Relaxed point defects in AlF3 (R-3c)

Each is one defect in a periodic cell, named by the atoms that it adds and removes. Nearby atoms may have rearranged, and its site needn't be the most stable one. Unless it was free, the lattice is the bulk crystal's, which may come from another functional.

N in place of one F atom (Al16F47N, charge +2), loosely relaxed in r2SCAN:
64
Lattice="-4.8824 -8.4566 0 -9.7648 0 0 -4.8824 -2.8189 -8.3226" pbc="T T T"
Al -17.073 -7.054 -8.312
F -11.689 -5.599 -7.367
F -13.892 -4.123 -7.381
F -14.212 -9.866 -7.317
F -16.014 -8.084 -7.27
F -11.176 -8.118 -7.303
F -8.736 -7.466 -7.291
F -13.567 -7.309 -7.255
F -6.989 -5.632 -7.253
F -6.418 -3.165 -7.348
F -9.392 -9.988 -7.204
F -8.892 -3.851 -7.2
F -11.792 -2.371 -6.86
Al -12.65 -4.627 -6.374
Al -9.756 -8.486 -6.249
Al -14.591 -8.424 -6.24
Al -7.354 -4.226 -6.222
N -12.191 -2.938 -5.642
F -10.997 -3.883 -5.426
F -10.746 -9.475 -5.151
F -8.281 -8.873 -5.229
F -13.158 -8.776 -5.222
F -15.069 -7.045 -5.171
F -10.176 -6.982 -5.231
F -8.431 -5.26 -5.163
F -5.859 -4.602 -5.234
F -7.699 -2.817 -5.194
F -15.545 -9.477 -5.149
F -13.169 -5.505 -5.053
Al -16.976 -9.802 -4.134
Al -4.954 -5.686 -4.074
Al -7.309 -1.404 -4.147
Al -9.652 -5.813 -4.001
F -4.446 -4.238 -3.161
F -11.192 -2.54 -3.175
F -3.798 -1.806 -3.203
F -11.812 -8.463 -3.074
F -6.771 -8.428 -3.115
F -11.195 -6.024 -3.146
F -6.42 -5.896 -3.123
F -9.398 -4.307 -3.12
F -6.27 -2.449 -3.106
F -8.75 -1.803 -3.147
F -8.737 -6.91 -3.045
F -13.721 -6.737 -3.003
Al -7.233 -7.059 -2.068
Al -9.768 -2.83 -2.093
Al -4.844 -2.823 -2.1
Al -12.235 -7.086 -2.033
F -10.246 -1.358 -1.156
F -5.875 -3.917 -1.084
F -8.324 -3.182 -1.055
F -8.121 -8.221 -1.044
F -10.752 -7.457 -0.981
F -5.808 -7.263 -1.047
F -12.566 -5.666 -1.018
F -7.802 -5.701 -1.036
F -10.758 -3.852 -1.008
F -3.444 -3.182 -1.049
F -5.248 -1.393 -1.005
F -13.192 -8.164 -0.934
Al -9.548 -8.416 -0.114
Al -7.291 -4.294 -0.08
Al -4.972 -8.46 -0.049

N in place of one F atom (Al16F47N, charge +4), loosely relaxed in r2SCAN:
64
Lattice="-4.8824 -8.4566 0 -9.7648 0 0 -4.8824 -2.8189 -8.3226" pbc="T T T"
Al -9.867 -11.23 -8.256
Al -14.534 -11.13 -8.256
Al -17.055 -7.053 -8.291
Al -12.096 -7.157 -8.216
F -11.224 -3.052 -7.467
F -11.581 -5.599 -7.42
F -15.989 -8.07 -7.26
F -8.702 -7.461 -7.256
F -6.956 -5.62 -7.262
F -13.575 -4.024 -7.318
F -9.22 -9.98 -7.189
F -14.127 -9.778 -7.249
F -11.114 -8.205 -7.238
F -13.535 -7.244 -7.157
F -8.83 -3.875 -7.241
F -6.315 -3.179 -7.212
Al -9.687 -8.488 -6.185
Al -14.603 -8.411 -6.199
Al -7.372 -4.245 -6.207
N -13.22 -3.996 -5.412
F -13.05 -5.311 -5.34
F -12.018 -3.545 -5.29
F -15.67 -9.532 -5.172
F -10.708 -9.532 -5.156
F -13.196 -8.767 -5.154
F -10.138 -7.018 -5.174
F -8.43 -5.267 -5.16
F -7.735 -2.832 -5.176
F -8.268 -8.832 -5.114
F -15.068 -7.064 -5.081
F -5.914 -4.683 -5.145
Al -12.174 -9.87 -4.182
Al -7.202 -9.593 -3.959
Al -9.608 -5.798 -3.994
Al -5.152 -5.76 -3.941
F -11.233 -5.889 -3.271
F -4.378 -4.285 -3.242
F -11.202 -2.455 -3.159
F -11.769 -8.442 -3.105
F -9.354 -4.259 -3.086
F -6.264 -2.501 -3.127
F -8.725 -1.761 -3.1
F -3.783 -1.782 -3.119
F -6.698 -8.304 -2.957
F -8.753 -6.877 -2.967
F -13.685 -6.708 -3.036
F -6.514 -5.835 -2.929
Al -12.113 -6.996 -2.136
Al -4.847 -2.895 -2.127
Al -9.784 -2.784 -2.103
Al -7.334 -7.013 -1.872
F -10.64 -7.362 -1.134
F -5.887 -3.987 -1.1
F -8.229 -8.238 -0.962
F -12.544 -5.693 -1.023
F -10.719 -3.819 -1.012
F -3.481 -3.196 -1.043
F -5.586 -1.449 -1.013
F -10.179 -1.336 -1.036
F -12.996 -8.434 -0.933
F -5.82 -7.235 -0.928
F -7.888 -5.62 -0.907
F -8.143 -2.827 -0.948
Al -7.217 -1.424 -0.118

N in place of one F atom (Al16F47N, charge +1, atomic moments summing to 2.1 μB), relaxed in r2SCAN:
64
Lattice="-4.8824 -8.4566 0 -9.7648 0 0 -4.8824 -2.8189 -8.3226" pbc="T T T"
F -11.629 -5.752 -7.361
F -14.235 -9.869 -7.282
F -11.185 -8.186 -7.329
F -16.06 -8.108 -7.288
F -13.606 -7.374 -7.261
F -8.741 -7.414 -7.271
F -6.911 -5.641 -7.284
F -13.585 -3.95 -7.324
F -8.754 -3.878 -7.285
F -6.276 -3.177 -7.268
F -9.297 -9.914 -7.221
F -11.215 -3.18 -7.243
Al -12.135 -4.44 -6.395
Al -14.642 -8.455 -6.249
Al -9.772 -8.455 -6.249
Al -7.323 -4.231 -6.246
F -13.202 -5.318 -5.259
F -15.716 -9.552 -5.212
F -10.768 -9.513 -5.199
F -13.241 -8.816 -5.193
F -15.08 -7.068 -5.176
F -10.197 -7.03 -5.228
F -8.364 -5.282 -5.219
F -5.882 -4.586 -5.211
F -10.841 -4.544 -5.184
N -13.092 -2.826 -5.196
F -7.721 -2.821 -5.202
F -8.323 -8.783 -5.144
Al -9.761 -5.642 -4.156
Al -4.89 -5.644 -4.156
Al -7.322 -1.411 -4.159
Al -7.252 -9.657 -4.009
F -8.718 -6.723 -3.151
F -4.415 -4.185 -3.184
F -11.211 -2.459 -3.164
F -11.794 -8.457 -3.121
F -13.628 -6.683 -3.128
F -11.173 -5.99 -3.112
F -6.309 -5.909 -3.083
F -9.353 -4.229 -3.124
F -6.28 -2.465 -3.131
F -8.75 -1.764 -3.117
F -3.826 -1.691 -3.088
F -6.746 -8.345 -3.043
Al -12.203 -7.048 -2.08
Al -9.754 -2.822 -2.077
Al -4.884 -2.829 -2.071
Al -7.318 -6.984 -2.039
F -13.234 -8.11 -1.051
F -8.323 -8.119 -1.054
F -5.894 -3.963 -1.107
F -10.787 -3.87 -1.059
F -10.195 -1.39 -1.065
F -10.783 -7.41 -1.028
F -5.902 -7.315 -0.968
F -12.618 -5.639 -1.042
F -7.852 -5.638 -1.041
F -8.326 -3.158 -1.024
F -3.464 -3.168 -1.039
F -5.312 -1.433 -1.017
Al -9.755 -8.457 -0.005
Al -4.884 -8.449 -0.012
Al -7.318 -4.292 -0.044
Al -12.203 -4.231 -0.002

N in place of one F atom (Al16F47N, charge +3, atomic moments summing to 0.8 μB), loosely relaxed in r2SCAN:
64
Lattice="-4.8824 -8.4566 0 -9.7648 0 0 -4.8824 -2.8189 -8.3226" pbc="T T T"
Al -14.587 -11.146 -8.258
Al -12.146 -7.138 -8.254
Al -7.333 -7.03 -8.289
Al -5.031 -2.801 -8.253
F -11.656 -5.603 -7.434
F -13.702 -3.979 -7.413
F -11.278 -3.027 -7.42
F -14.181 -9.78 -7.25
F -16.037 -8.053 -7.255
F -6.976 -5.606 -7.252
F -9.302 -9.934 -7.243
F -11.166 -8.168 -7.245
F -8.737 -7.434 -7.242
F -13.599 -7.277 -7.24
F -8.864 -3.873 -7.234
F -6.409 -3.131 -7.24
Al -9.737 -8.485 -6.204
Al -14.635 -8.392 -6.208
Al -7.382 -4.225 -6.201
F -15.699 -9.502 -5.173
F -10.76 -9.527 -5.174
F -8.32 -8.891 -5.157
F -13.221 -8.756 -5.178
F -10.149 -7.027 -5.162
F -12.871 -5.311 -5.165
F -5.889 -4.598 -5.182
F -10.929 -4.401 -5.21
F -7.775 -2.818 -5.17
F -15.023 -6.994 -5.135
F -8.408 -5.261 -5.14
N -12.259 -4.081 -5.068
Al -12.213 -9.85 -4.179
Al -7.265 -9.657 -3.998
Al -9.663 -5.746 -4.015
Al -5.053 -5.661 -4.016
F -11.207 -5.912 -3.157
F -4.422 -4.231 -3.182
F -11.241 -2.491 -3.195
F -11.789 -8.428 -3.122
F -6.314 -2.47 -3.117
F -8.778 -1.737 -3.125
F -3.846 -1.739 -3.089
F -6.775 -8.347 -3.004
F -8.757 -6.828 -3.011
F -13.683 -6.684 -3.039
F -6.449 -5.88 -3.014
F -9.345 -4.244 -3.045
Al -12.161 -7.009 -2.102
Al -4.896 -2.867 -2.111
Al -9.82 -2.765 -2.108
Al -7.333 -7.013 -1.941
F -10.682 -7.355 -1.108
F -5.931 -3.971 -1.107
F -10.264 -1.31 -1.111
F -13.019 -8.386 -0.977
F -8.284 -8.196 -0.982
F -5.851 -7.263 -0.965
F -12.589 -5.675 -1.001
F -7.872 -5.612 -0.971
F -10.767 -3.795 -1.007
F -3.53 -3.154 -1.007
F -8.206 -2.815 -0.97
F -5.653 -1.427 -0.974
Al -7.335 -1.382 -0.024

N in place of one F atom (Al38F113N, charge -2), relaxed in r2SCAN:
152
Lattice="0 0 -12.4839 7.3236 9.866 4.1613 12.206 -1.4094 -4.1613" pbc="T T T"
F 12.605 0.059 -15.698
Al 12.271 1.382 -14.541
F 11.74 2.855 -13.554
F 6.315 0.342 -13.514
F 11.184 0.386 -13.521
F 8.75 1.064 -13.507
F 13.661 1.326 -13.473
Al 4.863 -0.012 -12.469
Al 9.796 0.002 -12.479
Al 12.203 4.214 -12.498
F 3.456 -0.387 -11.523
F 15.659 3.89 -11.453
F 12.625 5.634 -11.457
F 10.782 -1.064 -11.437
F 8.353 -0.35 -11.444
F 5.315 1.407 -11.446
F 10.176 1.421 -11.425
F 8.338 3.17 -11.421
F 13.205 3.172 -11.437
F 5.897 3.872 -11.438
F 10.775 3.897 -11.436
F 15.67 7.397 -11.444
F 18.103 8.118 -11.447
Al 4.867 2.794 -10.379
Al 9.774 2.837 -10.382
Al 14.657 2.763 -10.442
Al 12.207 7.035 -10.409
Al 17.117 7.053 -10.402
N 1.609 0.004 -9.365
F 6.929 0 -9.362
F 6.346 2.488 -9.367
F 11.204 2.48 -9.353
F 14.254 4.207 -9.38
F 4.485 4.255 -9.387
F 6.313 5.994 -9.362
F 11.203 5.977 -9.365
F 16.078 5.983 -9.379
F 8.751 6.697 -9.383
F 13.646 6.686 -9.38
F 11.827 8.46 -9.404
F 16.682 8.46 -9.362
F 11.731 -0.025 -9.287
F 3.913 1.792 -9.32
F 8.769 1.761 -9.342
F 13.636 1.76 -9.341
F 9.367 4.245 -9.342
Al 2.309 1.266 -8.435
Al 7.327 1.414 -8.314
Al 12.209 1.396 -8.319
Al 4.882 5.636 -8.324
Al 14.657 5.618 -8.342
Al 9.772 5.691 -8.282
Al 7.365 9.839 -8.292
F 8.296 8.594 -7.491
F 13.231 0.343 -7.277
F 8.355 0.35 -7.275
F 5.92 1.065 -7.268
F 10.783 1.091 -7.251
F 2.871 2.808 -7.291
F 7.749 2.82 -7.268
F 12.627 2.813 -7.276
F 5.896 4.567 -7.284
F 10.782 4.566 -7.277
F 15.672 4.563 -7.295
F 8.326 5.283 -7.283
F 13.227 5.281 -7.3
F 5.297 7.049 -7.294
F 15.074 7.035 -7.296
F 10.193 7.056 -7.272
F 13.245 8.793 -7.295
F 3.458 0.381 -7.205
F 0.976 1.273 -7.071
Al 0.043 0.031 -6.27
Al 4.864 0.004 -6.254
Al 9.786 -0.002 -6.228
Al 7.325 4.238 -6.225
Al 12.21 4.227 -6.244
Al 14.653 8.45 -6.248
Al 9.63 8.602 -6.129
F 8.778 7.136 -5.25
F 11.203 -0.363 -5.205
F 6.317 -0.348 -5.205
F 4.495 1.392 -5.157
F 9.352 1.399 -5.179
F 14.248 1.414 -5.213
F 6.323 3.141 -5.198
F 11.203 3.154 -5.199
F 3.884 3.881 -5.201
F 8.759 3.87 -5.187
F 13.659 3.885 -5.226
F 6.863 5.601 -5.169
F 11.816 5.612 -5.187
F 16.678 5.646 -5.22
F 13.67 7.377 -5.198
F 18.53 7.412 -5.196
F 6.3 8.075 -5.2
F 11.237 8.077 -5.245
F 16.089 8.114 -5.213
Al 4.889 2.816 -4.162
Al 14.653 2.817 -4.163
Al 7.387 7.077 -4.184
Al 12.189 7.071 -4.187
Al 17.11 7.054 -4.177
Al 9.785 2.81 -4.141
F 13.209 2.508 -3.154
F 2.883 -0.003 -3.12
F 7.742 -0.002 -3.115
F 5.904 1.76 -3.102
F 10.793 1.762 -3.105
F 3.456 2.482 -3.122
F 8.344 2.47 -3.104
F 5.311 4.217 -3.113
F 10.188 4.229 -3.112
F 15.075 4.238 -3.135
F 8.319 5.95 -3.086
F 13.223 5.996 -3.13
F 5.911 6.692 -3.133
F 10.783 6.698 -3.115
F 15.672 6.705 -3.134
F 12.64 8.454 -3.117
F 17.501 8.458 -3.121
F 7.721 8.402 -3.028
Al 2.454 1.403 -2.077
Al 7.328 1.404 -2.064
Al 4.904 5.646 -2.096
Al 9.763 5.643 -2.081
Al 14.648 5.641 -2.096
F 1.44 0.34 -1.064
F 3.901 1.083 -1.064
F 13.634 4.579 -1.052
F 6.915 2.819 -1.027
F 3.881 4.586 -1.046
F 8.765 4.565 -1.017
F 6.318 5.291 -1.035
F 11.192 5.313 -1.031
F 16.076 5.303 -1.048
F 9.349 7.045 -1.031
F 14.241 7.049 -1.049
F 11.222 8.773 -1.018
F 16.081 8.798 -1.039
F 8.764 9.53 -1.014
Al 7.324 4.229 0.016
Al 9.774 8.46 -0.004
Al 14.653 8.457 -0.004
F 3.465 3.172 1.028
F 7.736 5.642 1.044
F 5.896 7.369 1.012
F 10.775 7.379 1.041
F 8.345 8.112 1.037
F 13.227 8.095 1.026
Al 7.322 7.065 2.083
F 6.847 8.489 3.046

N in place of one F atom (Al38F113N, atomic moments summing to 1.3 μB), relaxed in r2SCAN:
152
Lattice="0 0 -12.4839 7.3236 9.866 4.1613 12.206 -1.4094 -4.1613" pbc="T T T"
F 12.647 -0.023 -15.576
Al 12.208 1.417 -14.562
F 6.317 0.343 -13.52
F 11.206 0.342 -13.52
F 8.759 1.066 -13.525
F 13.631 1.157 -13.49
F 11.765 2.833 -13.534
Al 4.883 -0.007 -12.488
Al 9.769 -0.003 -12.485
Al 12.206 4.229 -12.487
F 3.445 -0.387 -11.485
F 8.337 3.148 -11.452
F 12.636 5.639 -11.452
F 10.78 -1.07 -11.444
F 8.338 -0.339 -11.442
F 5.281 1.398 -11.429
F 10.195 1.403 -11.447
F 3.451 3.164 -11.44
F 13.22 3.17 -11.438
F 5.895 3.881 -11.445
F 10.778 3.884 -11.443
F 15.66 3.917 -11.428
F 15.663 7.387 -11.444
F 18.105 8.116 -11.445
Al 12.207 -1.402 -10.396
Al 4.882 2.824 -10.397
Al 9.767 2.805 -10.412
Al 14.648 2.854 -10.378
Al 12.21 7.041 -10.409
Al 17.094 7.047 -10.404
N 2.028 0 -9.363
F 6.902 0.001 -9.361
F 8.757 1.739 -9.367
F 13.635 1.763 -9.357
F 6.32 2.481 -9.365
F 11.195 2.473 -9.363
F 4.464 4.244 -9.365
F 9.331 4.208 -9.376
F 6.314 5.984 -9.362
F 11.198 5.952 -9.388
F 16.082 5.983 -9.359
F 8.755 6.693 -9.371
F 13.638 6.711 -9.359
F 11.795 8.449 -9.374
F 16.675 8.456 -9.364
F 11.768 -0.01 -9.334
F 3.873 1.795 -9.329
F 14.215 4.249 -9.349
Al 7.326 1.409 -8.322
Al 12.206 1.409 -8.317
Al 2.427 1.493 -8.264
Al 4.883 5.646 -8.32
Al 9.766 5.603 -8.348
Al 14.65 5.651 -8.312
F 8.317 8.72 -7.351
F 8.338 0.339 -7.283
F 13.222 0.341 -7.282
F 5.897 1.071 -7.281
F 10.778 1.076 -7.271
F 7.746 2.817 -7.282
F 12.635 2.817 -7.28
F 10.779 4.542 -7.298
F 5.891 4.569 -7.284
F 15.664 4.576 -7.28
F 8.338 5.287 -7.289
F 13.217 5.305 -7.275
F 10.214 6.996 -7.318
F 5.313 7.052 -7.283
F 15.074 7.054 -7.277
F 13.222 8.796 -7.282
F 3.445 0.389 -7.239
F 0.992 1.146 -7.214
F 2.89 2.87 -7.247
Al 9.751 8.373 -6.299
Al 4.883 0.009 -6.236
Al 9.769 0.001 -6.239
Al 7.322 4.226 -6.242
Al 12.208 4.223 -6.243
Al 14.65 8.461 -6.237
F 6.318 -0.343 -5.206
F 11.201 -0.332 -5.193
F 4.471 1.419 -5.188
F 9.341 1.408 -5.2
F 14.233 1.409 -5.201
F 6.313 3.158 -5.202
F 11.196 3.155 -5.202
F 3.872 3.915 -5.175
F 8.754 3.888 -5.2
F 13.641 3.886 -5.205
F 6.883 5.624 -5.194
F 11.787 5.623 -5.198
F 16.667 5.642 -5.202
F 8.751 7.299 -5.235
F 13.644 7.387 -5.198
F 18.523 7.38 -5.21
F 6.324 8.114 -5.207
F 11.197 8.072 -5.235
F 16.083 8.122 -5.199
Al 4.886 2.829 -4.154
Al 9.767 2.816 -4.162
Al 14.65 2.819 -4.163
Al 7.327 7.039 -4.165
Al 12.205 7.043 -4.166
Al 17.093 7.049 -4.162
F 7.765 8.48 -3.151
F 2.862 0 -3.121
F 7.745 -0.001 -3.121
F 10.781 1.741 -3.126
F 5.897 1.755 -3.116
F 3.455 2.484 -3.117
F 8.339 2.476 -3.119
F 13.212 2.474 -3.133
F 5.313 4.235 -3.113
F 10.185 4.226 -3.121
F 15.066 4.229 -3.121
F 8.33 5.982 -3.111
F 13.217 5.984 -3.12
F 5.901 6.718 -3.114
F 10.774 6.703 -3.125
F 15.661 6.707 -3.122
F 12.604 8.468 -3.134
F 17.517 8.457 -3.119
Al 2.446 1.411 -2.081
Al 7.327 1.408 -2.08
Al 4.887 5.644 -2.077
Al 9.767 5.637 -2.08
Al 14.649 5.639 -2.082
F 1.432 0.346 -1.04
F 3.878 1.067 -1.045
F 6.905 2.818 -1.042
F 3.876 4.573 -1.039
F 8.758 4.567 -1.04
F 13.637 4.567 -1.045
F 6.316 5.299 -1.037
F 11.197 5.304 -1.04
F 16.079 5.304 -1.04
F 9.348 7.048 -1.041
F 14.229 7.049 -1.043
F 11.202 8.8 -1.035
F 16.084 8.795 -1.04
F 8.755 9.521 -1.041
Al 7.326 4.225 -0.001
Al 9.769 8.455 -0.001
Al 14.652 8.456 -0.002
F 7.745 5.631 1.041
F 5.895 7.381 1.029
F 10.779 7.385 1.038
F 8.339 8.112 1.038
F 13.222 8.112 1.036
Al 7.323 7.045 2.075
F 6.888 8.466 3.091
Al 7.325 9.858 4.153

N in place of one F atom (Al38F113N, charge -1, atomic moments summing to 0.6 μB), relaxed in r2SCAN:
152
Lattice="0 0 -12.4839 7.3236 9.866 4.1613 12.206 -1.4094 -4.1613" pbc="T T T"
F 12.638 0.007 -15.628
Al 12.234 1.402 -14.557
F 6.314 0.34 -13.521
F 11.191 0.368 -13.521
F 8.751 1.066 -13.514
F 13.65 1.22 -13.506
F 11.754 2.845 -13.546
Al 4.872 -0.005 -12.479
Al 9.783 0.002 -12.481
Al 12.203 4.222 -12.492
F 3.447 -0.364 -11.504
F 15.659 3.886 -11.451
F 12.626 5.635 -11.451
F 10.781 -1.064 -11.441
F 8.345 -0.345 -11.443
F 5.306 1.408 -11.443
F 10.183 1.417 -11.432
F 8.335 3.164 -11.431
F 13.209 3.165 -11.444
F 5.895 3.882 -11.442
F 10.775 3.891 -11.439
F 15.666 7.393 -11.445
F 18.104 8.115 -11.445
Al 4.876 2.811 -10.391
Al 9.767 2.828 -10.391
Al 14.65 2.789 -10.424
Al 12.208 7.041 -10.407
Al 17.107 7.05 -10.403
N 1.757 0 -9.364
F 6.915 0 -9.363
F 8.763 1.755 -9.351
F 13.631 1.754 -9.353
F 6.334 2.486 -9.366
F 11.198 2.48 -9.357
F 9.355 4.239 -9.351
F 14.241 4.216 -9.375
F 4.476 4.253 -9.381
F 6.315 5.989 -9.361
F 11.2 5.98 -9.362
F 16.079 5.98 -9.373
F 8.75 6.703 -9.373
F 13.641 6.695 -9.371
F 11.807 8.457 -9.386
F 16.68 8.459 -9.363
F 11.738 -0.019 -9.304
F 3.898 1.795 -9.335
Al 2.378 1.36 -8.361
Al 7.325 1.411 -8.318
Al 12.204 1.403 -8.319
Al 4.883 5.64 -8.325
Al 14.654 5.627 -8.335
Al 9.767 5.666 -8.302
Al 7.34 9.848 -8.32
F 8.32 8.67 -7.44
F 8.344 0.343 -7.279
F 13.225 0.343 -7.284
F 5.904 1.066 -7.277
F 10.778 1.084 -7.259
F 2.871 2.815 -7.287
F 7.744 2.819 -7.273
F 12.626 2.815 -7.279
F 5.894 4.57 -7.283
F 10.78 4.57 -7.279
F 15.669 4.568 -7.292
F 8.329 5.291 -7.28
F 13.224 5.288 -7.293
F 5.304 7.048 -7.289
F 10.195 7.049 -7.278
F 15.069 7.041 -7.292
F 13.229 8.796 -7.288
F 3.448 0.361 -7.223
F 0.996 1.196 -7.126
Al 0.017 0.02 -6.245
Al 4.872 0.001 -6.246
Al 9.774 -0.001 -6.235
Al 7.323 4.233 -6.233
Al 12.21 4.226 -6.244
Al 9.701 8.505 -6.204
Al 14.651 8.454 -6.247
F 6.315 -0.344 -5.202
F 11.197 -0.344 -5.2
F 4.48 1.402 -5.177
F 9.344 1.403 -5.19
F 14.238 1.412 -5.209
F 6.317 3.149 -5.201
F 11.197 3.156 -5.203
F 3.878 3.881 -5.204
F 8.756 3.879 -5.193
F 13.651 3.886 -5.218
F 6.874 5.612 -5.18
F 11.804 5.613 -5.189
F 16.671 5.642 -5.213
F 8.768 7.237 -5.22
F 13.658 7.38 -5.2
F 18.523 7.391 -5.204
F 6.31 8.092 -5.202
F 11.222 8.071 -5.231
F 16.085 8.116 -5.209
Al 4.887 2.818 -4.161
Al 9.774 2.813 -4.153
Al 14.652 2.819 -4.166
Al 7.351 7.055 -4.169
Al 12.2 7.054 -4.175
Al 17.098 7.051 -4.171
F 13.208 2.492 -3.152
F 2.873 -0.001 -3.121
F 7.743 -0.002 -3.118
F 10.785 1.75 -3.122
F 5.9 1.756 -3.111
F 3.453 2.483 -3.126
F 8.34 2.471 -3.111
F 5.308 4.225 -3.118
F 10.183 4.227 -3.118
F 15.069 4.233 -3.127
F 8.322 5.965 -3.091
F 13.22 5.985 -3.125
F 5.904 6.705 -3.119
F 10.778 6.699 -3.115
F 15.665 6.706 -3.128
F 7.755 8.451 -3.098
F 12.63 8.455 -3.121
F 17.506 8.457 -3.122
Al 2.449 1.409 -2.083
Al 7.325 1.405 -2.071
Al 4.894 5.642 -2.088
Al 9.764 5.639 -2.079
Al 14.647 5.641 -2.089
F 1.431 0.349 -1.064
F 3.887 1.079 -1.058
F 6.909 2.819 -1.035
F 3.878 4.577 -1.046
F 8.759 4.564 -1.027
F 13.636 4.573 -1.048
F 6.315 5.293 -1.037
F 11.194 5.306 -1.035
F 16.076 5.304 -1.045
F 9.347 7.044 -1.035
F 14.233 7.048 -1.045
F 11.21 8.783 -1.023
F 16.079 8.797 -1.04
F 8.754 9.519 -1.017
Al 7.324 4.227 0.008
Al 9.771 8.455 0.001
Al 14.65 8.456 -0.002
F 3.457 3.166 1.031
F 7.74 5.639 1.041
F 5.894 7.375 1.017
F 10.774 7.381 1.045
F 8.341 8.113 1.041
F 13.223 8.105 1.033
Al 7.32 7.056 2.078
F 6.856 8.48 3.061

Be in place of one Al atom (Al15BeF48, atomic moments summing to 0.9 μB), relaxed in r2SCAN:
64
Lattice="-4.8824 -8.4566 0 -9.7648 0 0 -4.8824 -2.8189 -8.3226" pbc="T T T"
Be -9.766 -11.27 -8.316
F -14.218 -9.862 -7.29
F -9.4 -9.904 -7.313
F -16.075 -8.125 -7.293
F -11.206 -8.098 -7.262
F -13.645 -7.379 -7.288
F -8.755 -7.431 -7.304
F -6.914 -5.661 -7.257
F -11.8 -5.622 -7.304
F -8.714 -3.874 -7.311
F -13.613 -3.799 -7.321
F -11.17 -3.161 -7.263
F -6.244 -3.196 -7.304
Al -9.771 -8.484 -6.254
Al -12.221 -4.219 -6.259
Al -7.3 -4.221 -6.252
Al -14.645 -8.456 -6.244
F -15.648 -9.534 -5.204
F -10.771 -9.527 -5.192
F -13.211 -8.787 -5.201
F -8.327 -8.827 -5.233
F -10.148 -7.06 -5.203
F -15.077 -7.048 -5.202
F -13.243 -5.288 -5.233
F -8.342 -5.261 -5.205
F -10.8 -4.596 -5.204
F -5.903 -4.565 -5.18
F -12.615 -2.831 -5.184
F -7.725 -2.799 -5.234
Al -14.645 -5.638 -4.163
Al -9.762 -5.638 -4.163
Al -12.204 -1.41 -4.163
Al -7.321 -1.41 -4.163
F -11.801 -8.477 -3.091
F -6.91 -8.446 -3.141
F -13.622 -6.71 -3.146
F -8.725 -6.68 -3.121
F -11.183 -6.014 -3.12
F -6.281 -5.988 -3.092
F -9.377 -4.216 -3.122
F -4.448 -4.229 -3.123
F -6.314 -2.488 -3.124
F -11.198 -2.448 -3.092
F -8.754 -1.748 -3.133
F -3.877 -1.742 -3.122
Al -12.225 -7.054 -2.074
Al -7.304 -7.057 -2.067
Al -9.754 -2.792 -2.072
Al -4.881 -2.82 -2.081
F -8.355 -8.115 -1.063
F -12.61 -5.615 -1.068
F -8.318 -3.177 -1.064
F -13.282 -8.08 -1.022
F -5.912 -7.477 -1.004
F -10.812 -7.402 -1.014
F -7.724 -5.653 -1.022
F -5.881 -3.897 -1.038
F -10.771 -3.844 -1.021
F -3.451 -3.151 -1.033
F -10.125 -1.371 -1.012
F -5.307 -1.413 -1.035
Al -12.204 -4.228 -0.001
Al -7.322 -4.228 -0.001
Al -4.88 0 -0.001

One interstitial He atom (Al4F12He), relaxed in r2SCAN with the lattice free:
17
Lattice="2.5325 4.3865 0 2.5325 -4.3865 0 0 5.8486 -8.3051" pbc="T T T"
Al 5.015 5.877 -8.229
F 2.61 2.953 -7.186
F 1.152 5.035 -7.186
F 3.684 5.257 -7.186
He 2.482 7.339 -7.186
Al 2.482 4.415 -6.143
F 1.304 3.537 -5.102
F 3.832 3.834 -5.102
F 2.311 5.875 -5.102
Al 2.482 -1.434 -4.068
F 2.666 0.029 -3.034
F 1.124 2.063 -3.034
F 3.656 2.381 -3.034
Al 2.482 1.491 -2
F 1.299 0.61 -0.966
F 3.836 0.907 -0.966
F 2.311 2.955 -0.966

One interstitial H atom (Al16F48H, charge +1), relaxed in r2SCAN:
65
Lattice="-4.8824 -8.4566 0 -9.7648 0 0 -4.8824 -2.8189 -8.3226" pbc="T T T"
Al -14.643 -11.249 -8.307
F -11.692 -5.667 -7.353
F -14.182 -9.866 -7.287
F -9.313 -9.887 -7.256
F -16.055 -8.135 -7.318
F -11.17 -8.133 -7.324
F -13.612 -7.377 -7.266
F -8.728 -7.4 -7.274
F -6.903 -5.64 -7.295
F -13.598 -3.889 -7.279
F -8.757 -3.88 -7.292
F -6.286 -3.168 -7.271
F -11.207 -3.121 -7.21
Al -14.643 -8.482 -6.269
Al -9.758 -8.457 -6.252
Al -12.168 -4.332 -6.324
Al -7.324 -4.227 -6.258
F -13.222 -5.379 -5.279
F -15.696 -9.592 -5.242
F -10.78 -9.512 -5.215
F -13.248 -8.803 -5.186
F -8.327 -8.835 -5.184
F -15.135 -7.118 -5.203
F -10.173 -7.044 -5.215
F -8.344 -5.283 -5.222
F -10.82 -4.576 -5.188
F -5.875 -4.603 -5.22
F -7.715 -2.822 -5.201
F -12.807 -2.967 -4.979
Al -12.203 -9.858 -4.168
Al -14.673 -5.73 -4.231
Al -9.75 -5.642 -4.163
H -13.411 -3.5 -4.197
Al -7.275 -9.749 -4.087
F -4.293 -4.069 -3.359
F -11.785 -8.45 -3.123
F -6.802 -8.374 -3.116
F -13.624 -6.654 -3.14
F -8.704 -6.702 -3.15
F -11.168 -5.988 -3.113
F -6.262 -5.903 -3.087
F -9.351 -4.221 -3.131
F -6.257 -2.46 -3.139
F -11.196 -2.442 -3.12
F -8.729 -1.759 -3.111
F -3.842 -1.661 -3.054
Al -12.195 -7.043 -2.08
Al -7.309 -7.011 -2.059
Al -9.746 -2.815 -2.074
Al -4.898 -2.73 -2.023
F -13.227 -8.102 -1.059
F -8.337 -8.12 -1.064
F -12.632 -5.621 -1.065
F -10.782 -3.874 -1.061
F -5.866 -3.931 -1.126
F -3.469 -3.165 -1.061
F -10.783 -7.378 -1.012
F -5.897 -7.353 -1.006
F -7.784 -5.633 -1.046
F -8.314 -3.16 -1.036
F -10.171 -1.399 -1.043
F -5.362 -1.39 -0.982
Al -14.639 -8.448 -0.002
Al -7.309 -4.256 -0.029
Al -12.196 -4.232 -0.007
